Relaxed surfaces of Cs2LiRuI6 (P-3m1)

Miller indices refer to the conventional cell with roughly a = 8.2 Å, c = 7.0 Å. A slab's termination, or an adsorbate's site, needn't be the most stable one. Unless it was free, the lattice is the bulk crystal's, which may come from another functional.

A (10-10) slab (8 Cs, 24 I, 4 Li and 4 Ru atoms), relaxed in r2SCAN+rVV10:
40
Lattice="10.4395 0 0 -1.6532 10.4292 0 0 0 27.8929" pbc="T T F"
I 3.226 3.828 8.237
I 7.619 9.043 8.237
Cs 6.35 1.331 8.47
Cs 0.304 6.546 8.47
I 2.69 0.168 9.326
I -0.3 2.709 9.323
I 7.083 5.383 9.326
I 4.093 7.924 9.323
Li 0.001 0.01 10.417
Ru 2.183 2.603 10.443
Li 4.394 5.225 10.417
Ru 6.576 7.818 10.443
I 4.651 2.542 11.63
I 1.723 5.028 11.63
I 9.044 7.756 11.63
I 6.116 10.243 11.63
I 1.144 1.384 12.674
I 5.537 6.599 12.674
Cs 8.523 3.956 12.79
Cs 2.476 9.17 12.79
Cs 3.24 3.845 15.103
Cs 7.633 9.06 15.103
I 6.226 1.202 15.219
I 0.179 6.417 15.219
I 2.719 0.044 16.263
I -0.4 2.773 16.263
I 7.112 5.259 16.263
I 3.993 7.987 16.263
Li 7.369 2.576 17.476
Ru 9.58 5.197 17.45
Li 1.323 7.791 17.476
Ru 3.534 10.412 17.45
I 4.68 2.418 18.567
I 1.624 5.091 18.569
I 9.073 7.632 18.567
I 6.017 10.306 18.569
Cs 1.02 1.255 19.423
Cs 5.413 6.469 19.423
I 8.537 3.973 19.656
I 2.491 9.187 19.656

A (10-11) slab (16 Cs, 48 I, 8 Li and 8 Ru atoms), relaxed in r2SCAN+rVV10:
80
Lattice="10.4395 0 0 -4.3001 14.7878 0 0 0 35.9208" pbc="T T F"
Li 0.511 12.787 8.189
I 1.32 10.306 8.537
I 2.82 13.999 8.556
I 8.701 2.961 8.808
I -0.216 6.531 8.801
I 4.776 11.044 10.099
I 1.81 3.566 10.188
Cs 0.182 0.012 10.443
Cs 3.317 7.195 10.386
Ru 2.261 12.065 10.409
Ru -0.726 4.642 10.609
I -0.32 13.116 10.698
I 7.212 5.694 11.027
Cs -1.803 9.275 11.119
Cs 5.631 2.145 11.154
I 1.739 10.214 12.35
I 3.154 13.736 12.377
I 9.228 2.776 12.63
I 0.294 6.304 12.613
Li 1.5 3.707 13.001
Li 4.47 11.154 12.961
I -3.312 12.168 13.549
I 5.603 8.566 13.566
I 2.677 1.109 13.677
I 4.149 4.716 13.705
Cs 7.744 5.484 15.025
I -1.324 9.222 15.037
Cs 0.352 12.825 15.076
I 6.175 1.761 15.152
Ru 6.623 10.263 15.447
Ru 3.676 2.797 15.579
I 4.122 11.307 15.842
Cs 2.521 7.585 15.943
Cs 9.954 0.246 15.994
I 1.191 3.829 15.993
I 6.14 8.353 17.333
I -2.813 11.933 17.349
I 3.194 0.883 17.471
I 4.697 4.496 17.463
Li -1.64 9.317 17.927
Li 5.865 1.916 18.015
I -0.429 6.743 18.444
I 1.04 10.341 18.433
I 8.546 2.88 18.589
I 2.757 14.089 18.577
I 3.052 7.398 19.903
Cs 4.714 10.982 19.925
Cs 1.728 3.653 19.959
I -4.173 14.712 20.08
Ru 0.575 8.437 20.341
Ru 8.068 0.972 20.475
I -1.912 9.486 20.79
Cs -0.398 13.2 20.845
I 5.575 2.017 20.889
Cs 6.972 5.757 20.896
I 0.12 6.53 22.234
I 1.557 10.121 22.257
I 9.091 2.67 22.352
I 3.263 13.854 22.375
Li 2.778 7.537 22.895
Li 10.22 0.08 22.963
I 3.966 4.935 23.298
I 5.471 8.464 23.284
I 2.512 1.023 23.575
I -3.2 12.29 23.551
Cs 6.057 1.961 24.805
Cs -1.381 9.092 24.791
I 7.481 5.542 24.892
I 0.272 12.915 25.234
Ru 4.979 6.594 25.305
Cs 0.935 4.047 25.525
Cs 4.069 11.226 25.475
Ru -2.31 13.963 25.519
I 2.446 7.672 25.719
I 9.913 0.194 25.823
I 4.465 4.707 27.113
I 5.985 8.276 27.111
I 2.925 0.937 27.39
I -2.87 12.03 27.372
Li -0.563 13.245 27.741

A (0001) slab (8 Cs, 24 I, 4 Li and 4 Ru atoms), relaxed in r2SCAN+rVV10:
40
Lattice="8.0058 0 0 0 13.8169 0 0 0 30.0158" pbc="T T F"
Li 4.003 6.879 8.445
I 4.003 4.585 9.711
I 2.03 7.969 9.79
I 5.975 7.969 9.79
Cs 0 4.344 10.054
I 1.919 1.036 10.192
I 6.087 1.036 10.192
I 0 11.574 10.16
Cs 4.003 11.598 10.185
Ru 4.003 6.829 11.345
Ru 0 13.758 11.742
I 2.089 5.726 12.918
I 5.917 5.726 12.918
I 4.003 9.012 12.968
Cs 0 9.175 13.234
Cs 4.003 2.22 13.271
I 0 2.186 13.383
I 1.952 12.633 13.35
I 6.053 12.633 13.35
Li 4.003 6.811 14.897
Li 0 13.732 15.118
I 4.003 4.541 16.633
Cs 0 4.506 16.745
I 2.051 7.91 16.665
I 5.955 7.91 16.665
Cs 4.003 11.368 16.782
I 0 11.531 17.048
I 1.914 1 17.097
I 6.092 1 17.097
Ru 4.003 6.785 18.274
Ru 0 13.714 18.671
I 2.084 5.691 19.823
I 5.922 5.691 19.823
Cs 0 8.945 19.831
I 4.003 8.969 19.856
Cs 4.003 2.383 19.961
I 1.972 12.574 20.225
I 6.033 12.574 20.225
I 0 2.141 20.304
Li 0 13.664 21.571

A (20-21) slab (16 Cs, 48 I, 8 Li and 8 Ru atoms), relaxed in r2SCAN+rVV10:
80
Lattice="15.8133 0 0 -3.8939 15.4867 0 0 0 29.0595" pbc="T T F"
I 11.31 0.885 8.111
I 8.401 12.512 8.127
I 10.394 4.846 8.351
I 9.443 8.591 8.352
Li 6.269 14.024 8.37
I 13.118 7.533 8.646
I 11.069 15.251 8.605
Cs 14.062 3.751 8.866
Cs 12.15 11.306 8.88
Ru 8.713 14.655 9.805
Ru 10.776 6.936 9.962
I 6.255 14.03 11.023
I 1.587 2.424 11.075
I -1.358 14.132 11.106
I 0.763 6.471 11.17
I -0.233 10.221 11.168
Li 15.743 0.007 11.293
I 8.431 6.341 11.283
Li -1.929 7.729 11.313
Cs 9.374 2.602 11.367
Cs 7.535 10.1 11.397
I 12.979 1.223 11.562
I 5.311 1.358 11.573
I 10.022 13.049 11.584
I 3.515 9.213 11.663
Cs 4.529 5.3 11.753
I 12.198 5.328 11.755
I 11.253 9.023 11.759
Cs 2.426 13.033 11.869
Ru 2.898 0.76 12.783
Ru 1.111 8.57 12.86
I 0.528 0.172 14.044
I -1.235 7.948 14.11
Cs -0.448 4.081 14.217
Cs -2.436 11.736 14.174
I 8.403 0.224 14.416
Li 5.823 1.543 14.468
I 3.249 2.857 14.489
I 7.388 3.964 14.474
I 5.647 11.735 14.481
I 2.425 6.899 14.586
I 6.564 8.006 14.57
Li 3.991 9.319 14.591
I 1.411 10.639 14.644
I 0.273 14.615 14.578
Cs 10.262 6.781 14.843
I 11.048 2.915 14.95
Cs 8.355 14.614 14.886
I 9.285 10.691 15.016
Ru 8.702 2.293 16.2
Ru 6.915 10.103 16.277
Cs 3.493 13.316 17.19
I 14.374 1.84 17.301
I 13.428 5.535 17.305
Cs 5.284 5.563 17.307
I 6.298 1.65 17.397
I 4.502 9.505 17.486
I 12.647 9.639 17.498
I 11.711 13.301 17.475
Cs 2.278 0.763 17.662
Li 11.742 3.133 17.747
Cs 0.439 8.261 17.693
I 1.382 4.522 17.777
Li 9.884 10.856 17.766
I 10.046 0.642 17.892
I 9.051 4.392 17.89
I 8.226 8.439 17.984
I 7.277 12.218 17.953
I -0.336 12.319 18.037
Ru -0.963 3.926 19.097
Ru -2.794 11.695 19.254
Cs 11.564 7.112 20.194
Cs 9.583 15.044 20.18
I 12.508 3.33 20.414
I 10.664 11.099 20.455
I 0.37 2.272 20.708
I -0.581 6.017 20.709
Li -0.349 12.325 20.69
I -1.496 9.977 20.949
I -2.482 13.838 20.933

A (10-11) slab (8 Cs, 24 I, 4 Li and 4 Ru atoms, net moment 0.9 μB), relaxed in r2SCAN+rVV10 with the first 23 atoms held:
40
Lattice="8.0058 0 0 -4.0029 9.6416 0 0 0 35.365" pbc="T T F"
I -1.949 7.436 12.519
I 1.949 7.436 12.519
Li 0 9.513 13.075
I 2.054 1.949 13.631
I 5.952 1.949 13.631
I 4.003 4.949 15.077
Cs 0 5.062 15.059
Ru 4.003 2.25 15.518
Cs 4.003 9.08 15.977
I 0 9.193 15.959
I 2.054 2.551 17.405
I 5.952 2.551 17.405
Li 4.003 4.629 17.96
I -2.054 6.706 18.516
I 2.054 6.706 18.516
Cs 4.003 0.177 19.944
I 0 0.064 19.962
Ru 4.003 7.007 20.403
I 4.003 4.308 20.844
Cs 0 4.196 20.862
I -2.054 7.308 22.29
I 2.054 7.308 22.29
Li 4.003 9.385 22.846
Li 0 5.341 8.427
I -1.984 7.007 8.704
I 1.984 7.007 8.704
I 4.003 0.297 10.209
Cs 0 0.302 10.525
Ru 0 7.221 10.584
I 0 4.44 10.914
Cs 4.003 4.425 11.209
I 1.913 1.846 23.359
I 6.093 1.846 23.359
Cs 4.003 4.864 24.792
I 0 4.84 24.921
Ru 0 2.145 25.368
Cs 0 9.052 25.569
I 4.003 9.043 25.745
I 1.94 2.408 27.153
I 6.066 2.408 27.153

A (01-12) slab (16 Cs, 48 I, 8 Li and 8 Ru atoms), relaxed in r2SCAN+rVV10:
80
Lattice="15.4003 0 0 0.1262 15.9682 0 0 0 31.7138" pbc="T T F"
Li 5.908 11.895 8.39
I 3.312 11.943 8.63
I 3.283 3.919 8.956
Cs 3.442 0.12 9.078
Cs 3.371 7.734 9.095
I 6.443 9.941 10.057
I 6.523 13.822 10.075
I 6.308 2.034 10.469
I 6.264 5.834 10.455
Ru 4.745 11.91 11.033
Ru 4.573 3.92 11.356
Li 12.423 15.916 11.43
I 9.797 15.865 11.644
Cs 9.684 11.745 11.933
Cs 9.396 4.073 11.987
I 9.584 7.933 11.987
I 3.106 10.02 12.029
I 3.154 13.839 12.04
I 2.873 1.957 12.321
I 2.869 5.868 12.344
I 12.752 1.893 13.125
I 12.911 13.941 13.076
I 12.569 5.973 13.437
I 12.639 9.763 13.408
I 6.121 11.886 13.384
I 5.88 3.918 13.786
Cs 6.078 7.902 13.786
Cs 6.166 15.901 13.788
Ru 11.187 15.882 14.044
Li 3.356 11.841 14.321
Li 3.085 3.909 14.429
Ru 10.923 7.903 14.351
I 9.35 1.798 15.03
Cs 0.339 7.896 15.013
I 0.595 11.886 14.957
I 9.511 13.97 14.999
Cs 0.661 15.827 14.952
I 0.331 3.866 15.313
I 9.157 5.988 15.334
I 9.22 9.88 15.323
I 3.615 9.887 16.391
I 3.678 13.779 16.38
I 12.504 15.901 16.401
I 3.359 2 16.683
I 3.324 5.797 16.714
Cs 12.496 11.871 16.701
Cs 12.174 3.94 16.762
I 12.24 7.881 16.757
Li 9.75 15.858 17.285
Li 9.479 7.926 17.393
Ru 1.912 11.864 17.363
Ru 1.648 3.885 17.67
Cs 6.669 3.865 17.926
Cs 6.757 11.865 17.928
I 6.955 15.849 17.928
I 6.714 7.881 18.33
I 0.196 10.004 18.306
I 0.266 13.793 18.277
I 15.357 1.905 18.589
I 15.325 5.826 18.638
I 9.835 1.841 19.393
I 9.967 13.899 19.37
I 9.681 5.927 19.674
I 9.729 9.747 19.685
I 3.251 11.834 19.727
Cs 3.439 15.694 19.727
Cs 3.151 8.021 19.781
I 3.038 3.901 20.069
Li 0.412 3.851 20.284
Ru 8.262 15.847 20.358
Ru 8.09 7.857 20.681
I 6.401 1.764 21.245
I 6.572 13.933 21.258
I 6.312 5.945 21.639
I 6.393 9.826 21.656
Cs 9.267 3.679 22.636
Cs 9.464 12.033 22.619
I 9.552 15.848 22.758
I 9.523 7.824 23.084
Li 6.927 7.872 23.323

A (12-32) slab (20 Cs, 60 I, 10 Li and 10 Ru atoms), relaxed in r2SCAN+rVV10:
100
Lattice="10.4395 0 0 -3.1201 34.7319 0 0 0 25.9737" pbc="T T F"
I 3.378 1.387 8.092
I 1.818 18.753 8.092
I 7.944 10.235 8.255
I 6.384 27.601 8.255
I 8.89 17.166 8.518
I 7.33 34.532 8.518
Cs 4.049 8.537 8.855
I 2.636 12.153 8.859
Cs 2.489 25.903 8.855
I 1.076 29.519 8.859
Ru 1.099 2.283 9.066
Li 0.189 11.049 9.073
Ru -0.461 19.649 9.066
Li -1.371 28.415 9.073
I 9.036 3.266 9.214
I 2.074 4.778 9.209
I 7.476 20.632 9.214
I 0.514 22.144 9.209
Cs 6.264 13.622 9.425
Cs 4.704 30.988 9.425
I 0.382 8.571 10.225
I -1.178 25.937 10.225
I 4.862 17.112 10.349
I 3.302 34.478 10.349
I 7.28 7.069 10.41
I 5.719 24.435 10.41
Cs 1.315 15.523 10.503
Cs -0.245 32.889 10.503
Li 9.047 0.834 10.683
Li 7.487 18.2 10.683
Ru 8.341 9.546 10.863
Ru 6.781 26.912 10.863
Cs 5.069 3.368 11.19
Cs 3.508 20.734 11.19
I -1.058 12.04 11.342
I -2.618 29.406 11.342
I 1.459 1.715 11.561
I 5.861 10.469 11.587
I -0.101 19.081 11.561
I 4.301 27.835 11.587
Cs -0.165 5.309 12.434
I 7.816 15.659 12.358
Cs -1.725 22.675 12.434
I 6.256 33.025 12.358
I 3.46 6.945 12.499
I 1.9 24.311 12.499
I 4.268 14.103 12.719
I 2.708 31.469 12.719
Li 6.139 7.933 12.987
Ru 5.359 16.616 12.987
Li 4.579 25.299 12.987
Ru 3.799 33.982 12.987
I 8.011 1.763 13.255
I 6.451 19.129 13.255
I 8.819 8.921 13.475
Cs 2.004 10.557 13.54
I 7.259 26.287 13.475
Cs 0.444 27.923 13.54
I 4.463 0.207 13.615
I 2.903 17.572 13.615
I 6.418 5.397 14.386
I 0.381 14.151 14.412
I 4.858 22.763 14.386
I -1.179 31.517 14.412
I 2.897 3.826 14.632
I 1.337 21.192 14.632
Cs 7.21 12.498 14.784
Cs 5.65 29.864 14.784
Ru 3.938 6.32 15.111
Ru 2.378 23.686 15.111
Li 3.232 15.032 15.291
Li 1.671 32.398 15.291
Cs 0.525 0.342 15.471
Cs -1.035 17.708 15.471
I 4.999 8.797 15.564
I 5.857 16.12 15.625
I 3.439 26.162 15.564
I 4.297 33.486 15.625
I 1.457 7.295 15.749
I -0.103 24.661 15.749
Cs 6.015 2.244 16.549
Cs 4.455 19.61 16.549
I -0.235 11.088 16.764
I 3.243 12.6 16.759
I -1.795 28.454 16.764
I 1.683 29.966 16.759
Li 1.65 4.817 16.901
Ru 0.74 13.582 16.908
Li 0.09 22.183 16.901
Ru -0.82 30.948 16.908
I 9.643 3.713 17.114
Cs 8.229 7.329 17.118
I 8.083 21.079 17.114
Cs 6.669 24.695 17.118
I 1.829 16.066 17.456
I 0.269 33.432 17.456
I 4.335 5.631 17.719
I 2.775 22.997 17.719
I 8.901 14.479 17.881
I 7.341 31.845 17.881

A (12-31) slab (12 Cs, 36 I, 6 Li and 6 Ru atoms, net moment 0.7 μB), relaxed in r2SCAN+rVV10 with the first 35 atoms held:
60
Lattice="10.4395 0 0 -4.7229 14.7438 0 0 0 33.6883" pbc="T T F"
I 3.287 2.251 13.026
I 6.106 9.696 13.09
I 7.124 4.181 13.249
Ru -0.966 14.31 13.169
I -0.497 11.625 13.313
I 6.249 0.049 14.185
Cs -1.228 7.442 14.227
Li -3.163 12.009 14.394
Cs -0.375 1.832 14.561
I 2.587 9.224 14.603
I 1.712 5.092 15.54
I 4.611 12.392 15.476
Ru 5.08 9.707 15.619
I -1.992 14.322 15.699
I 5.549 7.022 15.763
I -2.867 10.19 16.635
Cs 4.818 2.838 16.677
Li 2.884 7.405 16.844
Cs 0.949 11.972 17.011
I 8.634 4.621 17.053
I 0.218 7.789 17.926
I 7.759 0.489 17.99
Ru 0.687 5.104 18.069
I 4.055 9.718 18.149
I 1.156 2.419 18.213
I 3.18 5.587 19.085
Cs 6.142 12.979 19.127
Li 8.93 2.802 19.294
I 4.24 0.018 19.503
Cs 6.995 7.369 19.461
I 6.264 3.186 20.375
I -1.357 10.63 20.439
Ru 6.733 0.501 20.519
I -0.339 5.115 20.599
I 2.48 12.559 20.662
I -1.186 4.289 8.254
Cs 1.812 2.075 9.567
I 5.687 3.829 9.646
I 7.706 6.934 10.62
I 0.053 14.345 10.637
Ru 8.205 4.316 10.671
I 8.664 1.567 10.89
Li 5.948 1.942 11.734
I 0.237 4.8 11.769
Cs 3.171 12.279 11.936
Cs 4.127 6.281 12.22
I -3.462 13.852 12.152
Cs 1.676 8.584 21.319
I 9.239 0.96 21.539
Cs 2.585 2.556 21.692
Li -0.198 12.915 21.853
I 5.524 9.954 22.043
I -2.888 13.239 22.825
Ru -2.349 10.566 23.017
I 5.704 0.49 23.053
I -1.796 7.879 23.143
I 0.147 11.068 23.995
Cs 3.941 12.851 24.111
Li 6.36 8.596 24.181
I -3.374 10.659 25.573

A (11-21) slab (8 Cs, 24 I, 4 Li and 4 Ru atoms, net moment 0.7 μB), relaxed in r2SCAN+rVV10 with the first 19 atoms held:
40
Lattice="10.4395 0 0 1.4166 10.4639 0 0 0 31.6641" pbc="T T F"
I 2.759 10.081 13.118
I 7.311 4.883 13.208
Cs 5.005 1.202 13.264
I 10.829 6.466 13.298
Ru 8.336 7.248 14.106
Cs 10.251 2.831 14.948
I 5.843 8.03 14.915
I 9.362 9.613 15.004
I 3.474 4.416 15.094
Li 6.139 5.294 15.832
I 8.805 6.172 16.57
I 2.917 0.975 16.66
I 6.436 2.558 16.75
Cs 2.028 7.757 16.716
Ru 3.943 3.34 17.558
I 1.45 4.122 18.367
Cs 7.274 9.386 18.4
I 9.52 0.507 18.546
I 4.968 5.705 18.456
I 0.54 1.829 8.233
I 1.359 8.796 9.719
I 4.857 10.355 9.905
Cs 9.66 5.049 9.984
Ru 1.004 0.732 10.582
I 8.907 1.539 11.455
I 2.075 3.081 11.523
Cs 4.143 6.862 11.614
I 7.887 8.291 11.64
Li 10.544 9.259 12.198
Li 1.759 1.321 19.353
Cs 8.189 3.771 19.876
I 4.413 2.292 20.032
I 3.374 9.051 20.241
I 10.166 7.506 20.276
Ru 11.355 9.93 21.067
Cs 2.705 5.5 21.621
I 7.465 0.379 21.834
I 0.562 1.837 21.887
Li 9.493 8.454 22.676
I 1.468 8.824 23.533

A (21-30) slab (16 Cs, 48 I, 8 Li and 8 Ru atoms), relaxed in r2SCAN+rVV10:
80
Lattice="13.637 0 0 -6.5416 21.1066 0 0 0 28.4856" pbc="T T F"
I 1.913 3.662 8.223
I 8.732 3.662 8.223
I -1.793 5.838 8.604
I 5.025 5.838 8.604
Cs 1.687 0.125 9.719
Cs 8.506 0.125 9.719
I 5.024 2.178 9.892
I 11.842 2.178 9.892
Li 0.062 4.433 10.179
Li 6.881 4.433 10.179
Ru 3.47 4.419 10.275
Ru 10.289 4.419 10.275
I 1.919 6.664 10.697
I 8.737 6.664 10.697
I -4.776 17.361 10.93
I 2.043 17.361 10.93
Cs -1.58 8.603 11.229
Cs 5.238 8.603 11.229
I -1.647 19.487 11.305
I 5.171 19.487 11.305
I 1.898 3.031 12.068
I 8.716 3.031 12.068
I 5.051 5.104 12.434
I 11.87 5.104 12.434
Cs 1.871 13.746 12.352
Cs 8.69 13.746 12.352
I -1.641 15.828 12.503
I 5.178 15.828 12.503
Ru -3.155 18.051 13.017
Li 0.225 18.086 12.958
Ru 3.663 18.051 13.017
Li 7.043 18.086 12.958
I 2.005 9.866 13.337
I 8.824 9.866 13.337
I -4.699 20.247 13.462
I 2.12 20.247 13.462
I -1.654 11.946 13.654
I 5.165 11.946 13.654
Cs 5.128 1.485 13.851
Cs 11.946 1.485 13.851
Cs 1.875 6.006 14.634
Cs 8.694 6.006 14.634
I -4.703 16.652 14.832
I 2.115 16.652 14.832
I -1.658 8.351 15.023
I 5.16 8.351 15.023
I -1.544 18.732 15.149
I 5.275 18.732 15.149
Ru -3.202 10.548 15.469
Li 0.237 10.512 15.527
Ru 3.617 10.548 15.469
Li 7.055 10.512 15.527
I 2.102 12.771 15.982
I 8.921 12.771 15.982
I 1.952 2.388 16.052
I 8.77 2.388 16.052
Cs -1.41 14.852 16.134
Cs 5.409 14.852 16.134
I 5.105 4.461 16.417
I 11.924 4.461 16.417
I 2.109 9.111 17.181
I 8.927 9.111 17.181
Cs -4.777 19.996 17.256
Cs 2.042 19.996 17.256
I -1.581 11.237 17.556
I 5.237 11.237 17.556
I 5.084 0.828 17.789
I 11.903 0.828 17.789
Ru 3.533 3.073 18.21
Ru 10.351 3.073 18.21
Li 0.122 3.058 18.306
Li 6.941 3.058 18.306
I 1.979 5.314 18.594
I 8.798 5.314 18.594
Cs -1.503 7.367 18.767
Cs 5.316 7.367 18.767
I 1.978 1.653 19.882
I 8.796 1.653 19.882
I 5.09 3.83 20.262
I 11.908 3.83 20.262

A (10-12) slab (16 Cs, 48 I, 8 Li and 8 Ru atoms, net moment 1.4 μB), relaxed in r2SCAN+rVV10 with the first 48 atoms held:
80
Lattice="15.4818 0 0 0.037 15.9687 0 0 0 31.6327" pbc="T T F"
I 11.118 2.116 12.407
I 11.094 5.984 12.367
I 11.136 10.1 12.407
I 11.113 13.969 12.367
I 1.198 1.984 13.125
I 1.217 9.968 13.125
I 1.24 6.1 13.164
I 1.258 14.084 13.164
Cs 7.983 0.094 13.812
Cs 8.002 8.078 13.812
I 8.094 4.077 13.892
I 8.112 12.062 13.892
Li 3.044 0.072 14.291
Ru 10.794 4.064 14.291
Li 3.062 8.056 14.291
Ru 10.812 12.048 14.291
I 13.494 4.051 14.69
I 13.512 12.035 14.69
Cs 13.586 0.05 14.77
Cs 13.604 8.034 14.77
I 4.866 2.028 15.418
I 4.885 10.012 15.418
I 4.908 6.144 15.457
I 4.926 14.128 15.457
I 10.493 2.144 16.215
I 10.47 6.012 16.175
I 10.512 10.128 16.215
I 10.489 13.996 16.175
I 1.865 0.121 16.943
Cs 1.773 4.122 16.863
I 1.884 8.105 16.943
Cs 1.792 12.106 16.863
Ru 4.565 0.108 17.342
Li 12.316 4.1 17.342
Ru 4.584 8.092 17.342
Li 12.334 12.084 17.342
I 7.266 0.094 17.74
I 7.284 8.079 17.74
Cs 7.376 4.078 17.82
Cs 7.395 12.062 17.82
I 14.161 2.188 18.508
I 14.138 6.056 18.468
I 14.18 10.172 18.508
I 14.157 14.04 18.468
I 4.242 2.056 19.226
I 4.26 10.04 19.226
I 4.283 6.172 19.265
I 4.302 14.156 19.265
Li 0.461 7.998 8.572
I 1.947 1.965 9.377
I 1.979 6.022 9.395
I 1.985 9.991 9.355
I 2.001 14.062 9.391
I 14.422 0.032 10.725
I 14.392 8.023 10.713
Cs 14.249 3.94 10.906
Cs 14.391 12.137 10.898
Ru 1.611 0.042 11.179
Ru 1.625 8.024 11.235
I 4.363 0.039 11.694
I 4.331 8.036 11.694
Li 9.525 12.024 11.682
Cs 4.281 3.974 11.939
Cs 4.206 12.077 11.959
Cs 11.172 0.079 19.674
Cs 11.097 8.182 19.693
I 11.047 4.12 19.939
I 11.015 12.117 19.939
Li 5.853 0.132 19.95
Ru 13.753 4.132 20.398
Ru 13.767 12.114 20.454
Cs 0.987 0.019 20.734
Cs 1.129 8.216 20.726
I 0.986 4.133 20.92
I 0.956 12.124 20.908
I 13.399 6.134 22.238
I 13.414 14.063 22.241
I 13.393 2.165 22.278
I 13.43 10.191 22.256
Li 14.917 4.158 23.06

A (02-21) slab (16 Cs, 48 I, 8 Li and 8 Ru atoms), relaxed in r2SCAN+rVV10 with the first 42 atoms held:
80
Lattice="15.8133 0 0 4.2123 15.4032 0 0 0 31.2796" pbc="T T F"
Li 9.933 1.526 12.544
Li 12.039 9.228 12.544
I 12.513 0.869 13.699
I 14.619 8.571 13.699
I 4.659 0.909 13.78
I 5.642 4.651 13.812
Cs 13.492 4.749 13.801
I 6.766 8.61 13.78
I 7.748 12.352 13.812
Cs 15.598 12.45 13.801
Ru 6.993 2.289 14.092
Ru 9.099 9.991 14.092
I 9.327 3.67 14.404
Cs 2.601 7.532 14.382
I 10.451 7.63 14.371
I 11.433 11.372 14.404
Cs 4.707 15.233 14.382
I 12.557 15.332 14.371
I 1.473 3.71 14.484
I 3.579 11.412 14.484
Li 4.053 3.053 15.64
Li 6.159 10.754 15.64
I 6.633 2.395 16.795
I 8.739 10.097 16.795
I 14.593 2.435 16.876
I 15.575 6.177 16.908
Cs 7.612 6.275 16.897
I 16.699 10.137 16.876
I 17.681 13.878 16.908
Cs 9.718 13.977 16.897
Ru 1.113 3.816 17.188
Ru 3.219 11.517 17.188
Cs 10.428 1.357 17.479
I 2.464 1.455 17.467
I 3.447 5.196 17.5
Cs 12.534 9.058 17.479
I 4.571 9.156 17.467
I 5.553 12.898 17.5
I 11.406 5.236 17.581
I 13.513 12.938 17.581
Li 13.986 4.579 18.736
Li 16.092 12.281 18.736
I 13.367 0.643 8.299
I 15.474 8.344 8.299
Cs 14.425 4.483 8.539
Cs 16.531 12.185 8.539
I 11.577 3.13 10.697
I 12.681 7.086 10.685
I 13.683 10.831 10.697
I 14.787 14.788 10.685
Ru 12.952 0.752 10.971
Ru 15.058 8.454 10.971
I 15.263 2.094 11.319
I 16.377 6.127 11.31
I 17.369 9.796 11.319
I 18.483 13.829 11.31
I 7.397 2.194 11.385
I 9.503 9.896 11.385
Cs 8.576 5.995 11.502
Cs 10.682 13.696 11.502
Cs 15.351 0.122 19.71
Cs 17.457 7.824 19.71
I 16.547 3.921 19.913
I 18.653 11.622 19.913
I 7.549 0.023 19.995
I 8.643 3.973 19.986
I 9.655 7.725 19.995
I 10.749 11.675 19.986
Ru 11.016 5.344 20.31
Ru 13.122 13.046 20.31
I 12.357 2.987 20.579
I 13.354 6.702 20.593
I 14.463 10.689 20.579
I 15.46 14.403 20.593
Li 8.547 6.01 21.618
Li 10.653 13.712 21.618
Cs 9.673 1.579 22.738
Cs 11.779 9.28 22.738
I 10.63 5.447 23.092
I 12.736 13.149 23.092
